Relaxed structures from a DFT study of an adlayer of CH3O on N-terminated ε-TaN(10-11)

They can include metastable forms and reference structures, such as a clean host or a free molecule. Learned potentials proposed many of the starting structures, and made any amorphous part.

A slab (C12H36N48O12Ta48), relaxed in rev-vdW-DF2 with the first 56 atoms held:
156
Lattice="10.7408 0 0 0 10.4199 0 0 0 27.5" pbc="T T F"
N 3.712 1.023 6
N 9.083 3.628 6
N 3.712 6.233 6
N 9.083 8.838 6
Ta 5.541 0 6.553
Ta 0.17 2.605 6.553
Ta 5.541 5.21 6.553
Ta 0.17 7.815 6.553
Ta 2.224 0 6.961
N 7.594 0.559 6.961
Ta 7.594 2.605 6.961
N 2.224 3.164 6.961
Ta 2.224 5.21 6.961
N 7.594 5.769 6.961
Ta 7.594 7.815 6.961
N 2.224 8.374 6.961
Ta 9.648 0 7.369
Ta 4.277 2.605 7.369
Ta 9.648 5.21 7.369
Ta 4.277 7.815 7.369
N 0.735 1.023 7.922
N 6.106 3.628 7.922
N 0.735 6.233 7.922
N 6.106 8.838 7.922
N 5.292 1.023 8.447
N 10.662 3.628 8.447
N 5.292 6.233 8.447
N 10.662 8.838 8.447
Ta 7.12 0 9
Ta 1.75 2.605 9
Ta 7.12 5.21 9
Ta 1.75 7.815 9
Ta 3.803 0 9.408
N 9.174 0.559 9.408
Ta 9.174 2.605 9.408
N 3.803 3.164 9.408
Ta 3.803 5.21 9.408
N 9.174 5.769 9.408
Ta 9.174 7.815 9.408
N 3.803 8.374 9.408
Ta 0.486 0 9.816
Ta 5.857 2.605 9.816
Ta 0.486 5.21 9.816
Ta 5.857 7.815 9.816
N 2.315 1.023 10.369
N 7.685 3.628 10.369
N 2.315 6.233 10.369
N 7.685 8.838 10.369
N 6.872 1.023 10.894
N 1.501 3.628 10.894
N 6.872 6.233 10.894
N 1.501 8.838 10.894
Ta 8.7 0 11.447
Ta 3.33 2.605 11.447
Ta 8.7 5.21 11.447
Ta 3.33 7.815 11.447
Ta 5.358 0.018 11.832
N 0.017 0.557 11.844
Ta 0.002 2.597 11.823
N 5.398 3.188 11.816
Ta 5.36 5.229 11.835
N 0.016 5.769 11.841
Ta 0.003 7.81 11.827
N 5.399 8.396 11.817
Ta 2.098 0.011 12.28
Ta 7.473 2.594 12.258
Ta 2.094 5.222 12.28
Ta 7.475 7.805 12.261
N 3.885 1.044 12.814
N 9.272 3.614 12.794
N 3.884 6.251 12.817
N 9.274 8.824 12.802
N 3.098 3.625 13.386
N 3.105 8.838 13.386
N 8.4 0.942 13.452
N 8.402 6.155 13.473
Ta 5.033 2.634 13.856
Ta 10.361 5.167 13.878
Ta 5.034 7.844 13.86
Ta 10.368 10.377 13.889
Ta 1.454 2.635 14.236
N 7.044 3.224 14.209
Ta 1.468 7.852 14.233
N 7.04 8.435 14.21
N 1.613 0.635 14.27
N 1.607 5.851 14.268
Ta 6.759 0.023 14.412
Ta 6.76 5.229 14.437
Ta 8.993 2.567 14.786
Ta 8.985 7.783 14.801
Ta 3.555 0.009 14.921
Ta 3.555 5.217 14.91
N 5.212 1.11 15.083
N 10.692 3.566 15.101
N 5.209 6.319 15.09
N 10.699 8.763 15.103
O 4.982 3.83 15.606
O 9.88 6.112 15.64
O 4.997 9.045 15.61
O 9.906 0.918 15.652
O 2.507 3.432 15.817
O 2.522 8.665 15.822
O 7.398 0.226 16.236
O 7.371 5.412 16.28
O 8.438 2.92 16.628
H 0.933 5.807 16.604
O 3.139 0.618 16.75
O 3.125 5.804 16.745
O 8.458 8.115 16.659
C 10.633 6.056 16.84
H 4.597 2.307 16.924
C 5.163 3.235 16.894
H 6.305 8.202 16.928
C 5.242 8.465 16.894
C 10.143 0.521 16.989
H 6.234 3.032 17.005
H 4.63 7.569 16.997
H 10.294 9.862 16.971
C 1.954 3.301 17.115
H 1.49 2.313 17.205
C 2.045 8.621 17.156
H 1.19 4.06 17.295
H 5.644 5.817 17.323
H 10.596 7.028 17.329
H 1.555 7.666 17.333
H 1.341 9.434 17.345
H 5.75 0.69 17.375
H 0.306 1.013 17.379
C 6.835 0.558 17.474
H 10.201 5.3 17.5
C 6.717 5.665 17.495
H 9.284 0.771 17.614
H 4.829 3.93 17.668
H 5.011 9.196 17.674
H 7.259 1.501 17.84
H 10.133 3.141 17.818
C 9.037 3.236 17.85
H 2.742 3.375 17.871
H 2.884 8.697 17.853
H 7.113 6.566 17.969
C 8.742 8.134 18.026
C 3.242 0.695 18.141
H 8.783 4.268 18.138
C 3.164 5.873 18.138
H 6.856 4.822 18.191
H 7.041 10.189 18.214
H 9.643 8.727 18.268
H 8.899 7.124 18.44
H 3.725 1.632 18.465
H 3.672 6.789 18.486
H 2.241 0.659 18.615
H 3.698 5.022 18.595
H 2.141 5.878 18.564
H 7.899 8.581 18.583
H 3.834 10.291 18.574
H 8.663 2.576 18.658

A slab (C12H36N48O12Ta48), relaxed in rev-vdW-DF2 with the first 56 atoms held:
156
Lattice="10.7408 0 0 0 10.4199 0 0 0 27.5" pbc="T T F"
N 3.712 1.023 6
N 9.083 3.628 6
N 3.712 6.233 6
N 9.083 8.838 6
Ta 5.541 0 6.553
Ta 0.17 2.605 6.553
Ta 5.541 5.21 6.553
Ta 0.17 7.815 6.553
Ta 2.224 0 6.961
N 7.594 0.559 6.961
Ta 7.594 2.605 6.961
N 2.224 3.164 6.961
Ta 2.224 5.21 6.961
N 7.594 5.769 6.961
Ta 7.594 7.815 6.961
N 2.224 8.374 6.961
Ta 9.648 0 7.369
Ta 4.277 2.605 7.369
Ta 9.648 5.21 7.369
Ta 4.277 7.815 7.369
N 0.735 1.023 7.922
N 6.106 3.628 7.922
N 0.735 6.233 7.922
N 6.106 8.838 7.922
N 5.292 1.023 8.447
N 10.662 3.628 8.447
N 5.292 6.233 8.447
N 10.662 8.838 8.447
Ta 7.12 0 9
Ta 1.75 2.605 9
Ta 7.12 5.21 9
Ta 1.75 7.815 9
Ta 3.803 0 9.408
N 9.174 0.559 9.408
Ta 9.174 2.605 9.408
N 3.803 3.164 9.408
Ta 3.803 5.21 9.408
N 9.174 5.769 9.408
Ta 9.174 7.815 9.408
N 3.803 8.374 9.408
Ta 0.486 0 9.816
Ta 5.857 2.605 9.816
Ta 0.486 5.21 9.816
Ta 5.857 7.815 9.816
N 2.315 1.023 10.369
N 7.685 3.628 10.369
N 2.315 6.233 10.369
N 7.685 8.838 10.369
N 6.872 1.023 10.894
N 1.501 3.628 10.894
N 6.872 6.233 10.894
N 1.501 8.838 10.894
Ta 8.7 0 11.447
Ta 3.33 2.605 11.447
Ta 8.7 5.21 11.447
Ta 3.33 7.815 11.447
Ta 5.359 0.018 11.834
N 0.017 0.559 11.84
Ta 0.003 2.6 11.825
N 5.398 3.186 11.817
Ta 5.359 5.228 11.834
N 0.017 5.769 11.84
Ta 0.003 7.81 11.826
N 5.399 8.396 11.817
Ta 2.098 0.011 12.279
Ta 7.474 2.594 12.261
Ta 2.098 5.221 12.279
Ta 7.474 7.804 12.262
N 3.885 1.042 12.816
N 9.273 3.614 12.798
N 3.885 6.252 12.817
N 9.273 8.824 12.798
N 3.101 3.625 13.387
N 3.101 8.835 13.387
N 8.4 0.944 13.457
N 8.4 6.154 13.457
Ta 5.033 2.633 13.86
Ta 10.367 5.168 13.879
Ta 5.033 7.844 13.86
Ta 10.367 10.377 13.879
Ta 1.462 2.636 14.233
N 7.045 3.221 14.216
Ta 1.462 7.845 14.234
N 7.045 8.432 14.216
N 1.609 0.638 14.264
N 1.609 5.848 14.263
Ta 6.76 0.02 14.419
Ta 6.759 5.23 14.418
Ta 8.991 2.567 14.8
Ta 8.99 7.777 14.802
Ta 3.55 0.012 14.918
Ta 3.552 5.223 14.916
N 5.213 1.107 15.088
N 10.692 3.56 15.097
N 5.215 6.317 15.088
N 10.691 8.77 15.097
O 9.899 0.911 15.636
O 4.988 3.836 15.609
O 9.899 6.12 15.636
O 4.985 9.043 15.609
O 2.508 3.458 15.819
O 2.505 8.669 15.821
O 7.399 5.417 16.248
O 7.396 0.204 16.251
O 3.11 0.629 16.74
O 8.464 2.905 16.663
O 3.108 5.841 16.737
O 8.465 8.115 16.665
C 5.202 3.256 16.9
H 10.427 4.682 16.942
C 5.198 8.464 16.9
H 10.43 9.894 16.941
C 10.234 0.543 16.958
H 4.619 2.34 16.964
H 6.272 3.032 16.981
C 10.236 5.752 16.958
H 4.617 7.546 16.962
H 6.269 8.244 16.984
C 1.991 3.361 17.133
C 1.989 8.571 17.135
H 1.322 2.498 17.201
H 1.317 7.711 17.202
H 5.715 0.667 17.339
H 0.4 1.071 17.286
H 5.718 5.877 17.339
H 0.406 6.275 17.282
H 1.437 4.262 17.399
H 1.437 9.473 17.405
C 6.791 0.499 17.48
C 6.794 5.712 17.478
H 9.4 0.767 17.624
H 9.407 5.984 17.627
H 4.908 3.97 17.674
H 4.9 9.178 17.673
H 2.808 3.213 17.846
H 2.806 8.42 17.848
H 7.222 1.412 17.905
C 8.992 3.106 17.946
H 7.224 6.626 17.901
C 8.992 8.318 17.947
H 10.09 3.01 17.978
H 10.09 8.224 17.98
C 3.209 0.673 18.132
C 3.209 5.881 18.13
H 6.943 4.885 18.191
H 6.937 10.091 18.192
H 8.73 4.107 18.316
H 8.728 9.317 18.319
H 3.902 1.463 18.474
H 3.9 6.673 18.473
H 2.221 0.881 18.588
H 3.574 4.935 18.562
H 2.222 6.084 18.589
H 3.568 10.145 18.567
H 8.579 2.377 18.668
H 8.581 7.588 18.671

A slab (C12H36N48O12Ta48), relaxed in rev-vdW-DF2 with the first 56 atoms held:
156
Lattice="10.7408 0 0 0 10.4199 0 0 0 27.5" pbc="T T F"
N 3.712 1.023 6
N 9.083 3.628 6
N 3.712 6.233 6
N 9.083 8.838 6
Ta 5.541 0 6.553
Ta 0.17 2.605 6.553
Ta 5.541 5.21 6.553
Ta 0.17 7.815 6.553
Ta 2.224 0 6.961
N 7.594 0.559 6.961
Ta 7.594 2.605 6.961
N 2.224 3.164 6.961
Ta 2.224 5.21 6.961
N 7.594 5.769 6.961
Ta 7.594 7.815 6.961
N 2.224 8.374 6.961
Ta 9.648 0 7.369
Ta 4.277 2.605 7.369
Ta 9.648 5.21 7.369
Ta 4.277 7.815 7.369
N 0.735 1.023 7.922
N 6.106 3.628 7.922
N 0.735 6.233 7.922
N 6.106 8.838 7.922
N 5.292 1.023 8.447
N 10.662 3.628 8.447
N 5.292 6.233 8.447
N 10.662 8.838 8.447
Ta 7.12 0 9
Ta 1.75 2.605 9
Ta 7.12 5.21 9
Ta 1.75 7.815 9
Ta 3.803 0 9.408
N 9.174 0.559 9.408
Ta 9.174 2.605 9.408
N 3.803 3.164 9.408
Ta 3.803 5.21 9.408
N 9.174 5.769 9.408
Ta 9.174 7.815 9.408
N 3.803 8.374 9.408
Ta 0.486 0 9.816
Ta 5.857 2.605 9.816
Ta 0.486 5.21 9.816
Ta 5.857 7.815 9.816
N 2.315 1.023 10.369
N 7.685 3.628 10.369
N 2.315 6.233 10.369
N 7.685 8.838 10.369
N 6.872 1.023 10.894
N 1.501 3.628 10.894
N 6.872 6.233 10.894
N 1.501 8.838 10.894
Ta 8.7 0 11.447
Ta 3.33 2.605 11.447
Ta 8.7 5.21 11.447
Ta 3.33 7.815 11.447
N 0.028 0.581 11.817
Ta 10.73 2.623 11.833
N 5.387 3.164 11.84
Ta 5.373 5.204 11.825
N 0.028 5.791 11.817
Ta 10.73 7.832 11.834
N 5.387 8.373 11.84
Ta 5.373 10.414 11.825
Ta 7.469 2.616 12.279
Ta 2.104 5.199 12.262
Ta 7.469 7.826 12.279
Ta 2.104 10.409 12.262
N 3.903 1.009 12.798
N 9.256 3.647 12.816
N 3.903 6.219 12.798
N 9.256 8.857 12.816
N 8.472 1.02 13.387
N 8.472 6.23 13.387
N 3.03 3.549 13.457
N 3.03 8.759 13.457
Ta 10.404 0.028 13.86
Ta 4.997 2.562 13.879
Ta 10.404 5.238 13.86
Ta 4.996 7.772 13.879
Ta 6.833 0.03 14.233
N 1.675 0.616 14.216
Ta 6.833 5.24 14.234
N 1.675 5.826 14.216
N 6.98 3.242 14.264
N 6.98 8.452 14.264
Ta 1.39 2.624 14.418
Ta 1.39 7.834 14.418
Ta 3.62 5.172 14.802
Ta 3.62 10.381 14.801
Ta 8.921 2.616 14.918
Ta 8.922 7.826 14.918
N 5.322 0.954 15.097
N 10.584 3.711 15.088
N 5.322 6.164 15.097
N 10.584 8.921 15.088
O 10.357 1.227 15.61
O 4.529 3.515 15.636
O 10.358 6.438 15.61
O 4.529 8.724 15.636
O 7.878 0.85 15.82
O 7.878 6.06 15.819
O 2.028 2.809 16.249
O 2.028 8.02 16.249
O 3.096 0.299 16.665
O 8.48 3.231 16.74
O 3.096 5.509 16.665
O 8.48 8.441 16.74
C 10.574 0.648 16.9
H 5.06 2.076 16.94
C 10.574 5.858 16.9
H 5.061 7.286 16.94
H 0.903 0.425 16.98
C 4.863 3.145 16.959
H 9.991 4.941 16.965
H 0.903 5.635 16.98
C 4.864 8.354 16.958
H 9.992 10.151 16.965
C 7.362 0.751 17.134
C 7.363 5.961 17.133
H 6.695 5.097 17.2
H 6.695 10.307 17.201
H 0.348 3.27 17.341
H 5.769 3.673 17.289
H 0.347 8.48 17.34
H 5.769 8.882 17.288
H 6.806 1.651 17.402
H 6.806 6.861 17.401
C 1.424 3.104 17.479
C 1.423 8.314 17.479
H 4.029 3.369 17.624
H 4.03 8.578 17.624
H 10.279 1.362 17.674
H 10.28 6.572 17.674
H 8.18 0.605 17.846
H 8.18 5.814 17.846
C 3.626 0.499 17.947
H 1.855 4.017 17.903
C 3.625 5.709 17.947
H 1.854 9.227 17.904
H 4.723 0.406 17.978
H 4.722 5.615 17.979
C 8.581 3.272 18.133
C 8.582 8.482 18.133
H 1.572 2.276 18.191
H 1.571 7.486 18.191
H 3.361 1.498 18.322
H 3.361 6.709 18.321
H 9.273 4.063 18.474
H 9.272 9.274 18.474
H 8.944 2.326 18.565
H 7.594 3.478 18.59
H 8.947 7.535 18.564
H 7.594 8.684 18.591
H 3.214 4.979 18.67
H 3.216 10.187 18.669

A slab (C13H39N48O13Ta48), relaxed in rev-vdW-DF2 with the first 56 atoms held:
161
Lattice="10.7408 0 0 0 10.4199 0 0 0 27.5" pbc="T T F"
N 3.712 1.023 6
N 9.083 3.628 6
N 3.712 6.233 6
N 9.083 8.838 6
Ta 5.541 0 6.553
Ta 0.17 2.605 6.553
Ta 5.541 5.21 6.553
Ta 0.17 7.815 6.553
Ta 2.224 0 6.961
N 7.594 0.559 6.961
Ta 7.594 2.605 6.961
N 2.224 3.164 6.961
Ta 2.224 5.21 6.961
N 7.594 5.769 6.961
Ta 7.594 7.815 6.961
N 2.224 8.374 6.961
Ta 9.648 0 7.369
Ta 4.277 2.605 7.369
Ta 9.648 5.21 7.369
Ta 4.277 7.815 7.369
N 0.735 1.023 7.922
N 6.106 3.628 7.922
N 0.735 6.233 7.922
N 6.106 8.838 7.922
N 5.292 1.023 8.447
N 10.662 3.628 8.447
N 5.292 6.233 8.447
N 10.662 8.838 8.447
Ta 7.12 0 9
Ta 1.75 2.605 9
Ta 7.12 5.21 9
Ta 1.75 7.815 9
Ta 3.803 0 9.408
N 9.174 0.559 9.408
Ta 9.174 2.605 9.408
N 3.803 3.164 9.408
Ta 3.803 5.21 9.408
N 9.174 5.769 9.408
Ta 9.174 7.815 9.408
N 3.803 8.374 9.408
Ta 0.486 0 9.816
Ta 5.857 2.605 9.816
Ta 0.486 5.21 9.816
Ta 5.857 7.815 9.816
N 2.315 1.023 10.369
N 7.685 3.628 10.369
N 2.315 6.233 10.369
N 7.685 8.838 10.369
N 6.872 1.023 10.894
N 1.501 3.628 10.894
N 6.872 6.233 10.894
N 1.501 8.838 10.894
Ta 8.7 0 11.447
Ta 3.33 2.605 11.447
Ta 8.7 5.21 11.447
Ta 3.33 7.815 11.447
N 0.023 0.554 11.826
Ta 0.009 2.597 11.837
Ta 5.367 5.195 11.789
N 5.374 8.351 11.839
Ta 5.382 10.394 11.817
N 5.393 3.176 11.866
N 0.047 5.799 11.866
Ta 0.001 7.857 11.94
Ta 2.121 0.019 12.232
Ta 7.446 2.619 12.289
Ta 2.091 5.189 12.257
Ta 7.451 7.803 12.264
N 3.915 0.997 12.785
N 9.253 3.612 12.805
N 3.909 6.18 12.757
N 9.166 8.887 12.79
N 8.476 0.986 13.358
N 3.094 3.571 13.379
N 8.572 6.257 13.387
N 3.036 8.753 13.472
Ta 10.408 10.348 13.804
Ta 4.992 2.49 13.894
Ta 10.343 5.104 13.876
Ta 4.948 7.684 13.853
N 1.632 0.578 14.195
N 1.599 5.84 14.219
N 0.246 8.297 14.154
Ta 6.854 10.397 14.222
Ta 1.488 2.586 14.256
N 6.995 3.339 14.278
N 6.953 8.405 14.271
Ta 8.952 2.534 14.744
Ta 8.958 7.791 14.733
Ta 3.61 0.006 14.76
Ta 3.522 5.161 14.766
N 5.425 5.965 14.907
Ta 2.013 7.658 14.955
N 5.341 0.889 15.105
N 10.646 3.528 15.085
O 10.134 0.895 15.633
O 9.997 6.218 15.552
O 4.284 8.592 15.637
O 4.798 3.592 15.749
O 7.767 1.032 15.771
Ta 6.598 4.689 15.808
O 2.312 3.747 15.898
H 1.234 1.64 16.341
O 3.009 6.302 16.448
O 8.322 3.539 16.526
O 7.612 6.298 16.464
O 9.033 8.709 16.456
C 0.385 0.999 16.627
H 3.634 2.153 16.588
O 1.285 8.437 16.605
H 6.035 9.082 16.603
O 3.099 0.227 16.703
H 0.827 0.017 16.791
C 10.534 6.031 16.845
H 0.885 6.055 16.807
H 5.467 7.413 16.792
C 5.148 8.454 16.758
C 4.422 2.821 16.901
C 7.442 0.996 17.129
H 0.64 3.574 17.054
H 5.287 2.246 17.211
C 1.715 3.703 17.18
H 10.218 5.057 17.195
H 6.849 0.104 17.37
H 6.866 1.881 17.425
H 10.697 1.43 17.548
H 10.172 6.814 17.508
H 8.361 0.973 17.728
H 4.089 3.47 17.709
O 6.134 4.513 17.703
H 1.889 4.612 17.747
H 7.367 7.917 17.714
H 4.649 8.756 17.681
H 2.107 2.856 17.768
C 3.433 6.128 17.795
C 7.482 6.837 17.77
C 9.314 9.081 17.769
H 9.971 9.951 17.794
H 9.831 3.209 17.92
C 8.79 3.556 17.865
H 3.969 5.181 17.882
C 3.628 0.408 17.983
H 4.726 0.521 17.983
C 1.604 8.457 17.961
H 4.121 6.912 18.126
H 2.678 8.356 18.142
H 8.729 4.568 18.282
H 6.606 6.431 18.287
H 9.806 8.28 18.342
H 8.398 9.34 18.325
H 8.371 6.618 18.386
H 1.278 9.409 18.416
H 3.2 1.31 18.468
H 8.188 2.899 18.506
H 2.579 6.124 18.49
H 1.093 7.64 18.505
H 3.388 9.991 18.657
C 6.03 4.189 19.052
H 5.971 3.096 19.213
H 5.115 4.635 19.493
H 6.89 4.571 19.631

A slab (C13H39N48O13Ta48), relaxed in rev-vdW-DF2 with the first 56 atoms held:
161
Lattice="10.7408 0 0 0 10.4199 0 0 0 27.5" pbc="T T F"
N 3.712 1.023 6
N 9.083 3.628 6
N 3.712 6.233 6
N 9.083 8.838 6
Ta 5.541 0 6.553
Ta 0.17 2.605 6.553
Ta 5.541 5.21 6.553
Ta 0.17 7.815 6.553
Ta 2.224 0 6.961
N 7.594 0.559 6.961
Ta 7.594 2.605 6.961
N 2.224 3.164 6.961
Ta 2.224 5.21 6.961
N 7.594 5.769 6.961
Ta 7.594 7.815 6.961
N 2.224 8.374 6.961
Ta 9.648 0 7.369
Ta 4.277 2.605 7.369
Ta 9.648 5.21 7.369
Ta 4.277 7.815 7.369
N 0.735 1.023 7.922
N 6.106 3.628 7.922
N 0.735 6.233 7.922
N 6.106 8.838 7.922
N 5.292 1.023 8.447
N 10.662 3.628 8.447
N 5.292 6.233 8.447
N 10.662 8.838 8.447
Ta 7.12 0 9
Ta 1.75 2.605 9
Ta 7.12 5.21 9
Ta 1.75 7.815 9
Ta 3.803 0 9.408
N 9.174 0.559 9.408
Ta 9.174 2.605 9.408
N 3.803 3.164 9.408
Ta 3.803 5.21 9.408
N 9.174 5.769 9.408
Ta 9.174 7.815 9.408
N 3.803 8.374 9.408
Ta 0.486 0 9.816
Ta 5.857 2.605 9.816
Ta 0.486 5.21 9.816
Ta 5.857 7.815 9.816
N 2.315 1.023 10.369
N 7.685 3.628 10.369
N 2.315 6.233 10.369
N 7.685 8.838 10.369
N 6.872 1.023 10.894
N 1.501 3.628 10.894
N 6.872 6.233 10.894
N 1.501 8.838 10.894
Ta 8.7 0 11.447
Ta 3.33 2.605 11.447
Ta 8.7 5.21 11.447
Ta 3.33 7.815 11.447
Ta 5.353 0.016 11.812
Ta 0.007 2.593 11.85
N 5.396 3.179 11.825
Ta 5.36 5.216 11.821
N 0.013 5.766 11.848
Ta 0.011 7.811 11.827
N 5.393 8.39 11.814
N 0.036 0.555 11.858
Ta 2.154 0.013 12.342
Ta 7.455 2.581 12.274
Ta 2.086 5.213 12.281
Ta 7.478 7.816 12.26
N 3.912 1.087 12.674
N 9.255 3.606 12.814
N 3.878 6.231 12.796
N 9.283 8.831 12.802
N 3.102 8.788 13.348
N 3.083 3.608 13.406
N 8.355 0.917 13.466
N 8.404 6.171 13.451
Ta 4.978 7.849 13.835
Ta 4.974 2.58 13.883
Ta 10.356 5.165 13.898
Ta 10.375 10.381 13.892
N 6.983 3.162 14.244
Ta 1.494 7.858 14.214
N 7.049 8.486 14.2
Ta 1.456 2.608 14.289
N 1.6 5.864 14.26
Ta 6.654 0.011 14.409
N 1.684 0.609 14.37
Ta 6.792 5.202 14.375
Ta 8.953 2.548 14.815
Ta 9.009 7.807 14.799
Ta 3.56 5.231 14.884
N 5.268 6.283 14.989
N 4.784 1.051 15.137
N 10.65 3.549 15.1
N 10.713 8.784 15.095
O 9.821 0.88 15.633
O 4.876 3.763 15.626
O 4.967 9.046 15.577
O 9.901 6.158 15.658
O 2.393 3.65 15.819
Ta 3.317 0.063 15.934
O 2.439 8.627 16.002
O 7.205 0.387 16.217
O 7.372 5.385 16.226
H 6.376 7.774 16.358
O 8.469 2.912 16.699
O 8.486 8.186 16.652
C 5.525 8.344 16.704
O 3.325 5.921 16.754
C 5.036 3.253 16.942
C 10.034 0.566 16.992
O 2.107 1.175 17.006
H 6.081 2.947 17.041
H 10.241 4.677 16.969
C 10 5.731 17.003
H 10.592 10.052 17.02
H 4.369 2.401 17.112
C 1.796 3.814 17.088
H 1.345 7.313 17.133
H 4.752 7.687 17.102
H 0.935 3.153 17.167
H 1.466 4.842 17.209
C 1.824 8.288 17.24
H 5.656 5.837 17.254
C 6.719 5.656 17.438
H 5.869 9.051 17.45
H 9.068 0.444 17.478
C 6.753 0.693 17.509
H 5.666 0.768 17.522
H 10.598 1.364 17.465
H 9.054 5.883 17.512
H 0.047 6.283 17.533
H 1.071 9.031 17.524
H 4.818 4.037 17.664
O 3.95 10.084 17.735
H 7.175 1.644 17.833
H 2.523 3.571 17.872
H 7.138 6.554 17.913
C 8.931 3.092 18.007
H 2.588 8.233 18.019
C 8.928 8.304 17.974
H 10.026 3.188 18.078
H 6.83 4.81 18.133
C 3.392 5.946 18.147
H 10.026 8.303 18.059
H 7.069 10.331 18.22
C 1.984 1.221 18.411
H 8.498 4.003 18.45
H 8.559 9.238 18.425
H 4.031 6.773 18.511
H 3.801 5.022 18.589
H 2.393 6.083 18.605
H 8.553 7.482 18.609
H 1.188 1.922 18.702
H 8.654 2.247 18.665
H 1.72 0.235 18.825
H 2.915 1.569 18.886
C 4.233 9.854 19.078
H 4.944 9.012 19.191
H 4.695 0.322 19.548
H 3.326 9.601 19.657

A slab (C13H39N48O13Ta48), relaxed in rev-vdW-DF2 with the first 56 atoms held:
161
Lattice="10.7408 0 0 0 10.4199 0 0 0 27.5" pbc="T T F"
N 3.712 1.023 6
N 9.083 3.628 6
N 3.712 6.233 6
N 9.083 8.838 6
Ta 5.541 0 6.553
Ta 0.17 2.605 6.553
Ta 5.541 5.21 6.553
Ta 0.17 7.815 6.553
Ta 2.224 0 6.961
N 7.594 0.559 6.961
Ta 7.594 2.605 6.961
N 2.224 3.164 6.961
Ta 2.224 5.21 6.961
N 7.594 5.769 6.961
Ta 7.594 7.815 6.961
N 2.224 8.374 6.961
Ta 9.648 0 7.369
Ta 4.277 2.605 7.369
Ta 9.648 5.21 7.369
Ta 4.277 7.815 7.369
N 0.735 1.023 7.922
N 6.106 3.628 7.922
N 0.735 6.233 7.922
N 6.106 8.838 7.922
N 5.292 1.023 8.447
N 10.662 3.628 8.447
N 5.292 6.233 8.447
N 10.662 8.838 8.447
Ta 7.12 0 9
Ta 1.75 2.605 9
Ta 7.12 5.21 9
Ta 1.75 7.815 9
Ta 3.803 0 9.408
N 9.174 0.559 9.408
Ta 9.174 2.605 9.408
N 3.803 3.164 9.408
Ta 3.803 5.21 9.408
N 9.174 5.769 9.408
Ta 9.174 7.815 9.408
N 3.803 8.374 9.408
Ta 0.486 0 9.816
Ta 5.857 2.605 9.816
Ta 0.486 5.21 9.816
Ta 5.857 7.815 9.816
N 2.315 1.023 10.369
N 7.685 3.628 10.369
N 2.315 6.233 10.369
N 7.685 8.838 10.369
N 6.872 1.023 10.894
N 1.501 3.628 10.894
N 6.872 6.233 10.894
N 1.501 8.838 10.894
Ta 8.7 0 11.447
Ta 3.33 2.605 11.447
Ta 8.7 5.21 11.447
Ta 3.33 7.815 11.447
N 0.025 0.566 11.828
Ta 0.001 2.607 11.836
Ta 5.38 5.23 11.839
N 0.035 5.763 11.827
Ta 10.729 7.811 11.823
N 5.378 8.365 11.827
Ta 5.373 10.405 11.82
N 5.386 3.196 11.885
Ta 7.475 7.797 12.248
Ta 7.434 2.617 12.301
Ta 2.091 5.203 12.274
Ta 2.094 10.415 12.269
N 3.9 0.999 12.795
N 9.237 3.619 12.811
N 3.869 6.218 12.796
N 9.263 8.856 12.793
N 8.508 6.245 13.328
N 8.462 0.975 13.365
N 3.075 8.783 13.412
N 3.106 3.604 13.451
Ta 10.309 5.189 13.842
Ta 5.014 7.678 13.825
Ta 4.986 2.468 13.913
Ta 10.398 10.402 13.876
N 1.647 0.625 14.242
N 1.577 5.844 14.25
N 6.957 8.4 14.201
Ta 6.842 10.395 14.224
Ta 1.443 2.633 14.258
N 6.973 3.3 14.319
Ta 1.466 7.855 14.32
Ta 8.936 7.838 14.72
Ta 8.952 2.544 14.755
N 5.405 5.825 14.824
Ta 3.621 10.349 14.804
Ta 3.461 5.178 14.954
N 5.319 0.893 15.106
N 10.61 3.58 15.062
N 10.642 8.805 15.088
O 9.748 6.157 15.578
O 4.564 8.629 15.581
O 10.126 1.016 15.691
O 7.75 0.994 15.78
O 4.715 3.521 15.773
O 2.216 3.739 15.916
Ta 6.536 4.561 15.934
O 2.082 8.004 16.167
H 1.214 1.613 16.527
O 8.337 3.515 16.524
O 8.352 8.561 16.495
H 3.432 2.154 16.586
H 0.778 6.104 16.614
O 3.117 0.145 16.717
C 0.324 1.006 16.744
O 3.426 5.835 16.781
O 7.388 6.072 16.793
C 10.444 6.076 16.805
H 5.474 7.299 16.805
C 5.231 8.361 16.798
H 6.181 8.912 16.846
C 4.261 2.762 16.912
H 0.69 10.409 16.879
C 7.276 1.048 17.096
H 0.554 3.636 17.061
H 5.073 2.115 17.212
C 1.621 3.788 17.199
H 6.6 0.21 17.303
H 6.745 1.986 17.276
H 10.186 5.14 17.284
H 0.51 8.626 17.308
H 10.153 6.909 17.44
C 1.537 8.26 17.422
H 9.512 9.941 17.485
H 4.582 8.608 17.642
H 10.603 1.38 17.673
H 3.977 3.448 17.706
H 1.795 4.756 17.666
C 8.905 9.051 17.676
H 8.12 0.989 17.795
O 6.12 4.129 17.804
H 2.02 2.997 17.855
H 9.868 3.201 17.888
C 8.816 3.502 17.862
C 3.606 0.317 18.014
H 1.513 7.346 18.038
H 2.119 9.01 17.956
H 4.703 0.414 18.054
C 3.765 6.017 18.119
C 7.435 6.526 18.122
H 7.009 7.533 18.207
H 9.54 8.324 18.212
H 8.711 4.491 18.317
H 4.849 5.933 18.274
H 8.103 9.324 18.388
H 3.164 1.22 18.484
H 8.252 2.792 18.477
H 8.472 6.576 18.487
H 3.448 7.01 18.47
H 3.343 9.894 18.678
H 3.275 5.267 18.772
H 6.872 5.858 18.786
H 5.889 2.548 19.134
C 5.969 3.652 19.103
H 5.051 4.06 19.567
H 6.821 3.94 19.746
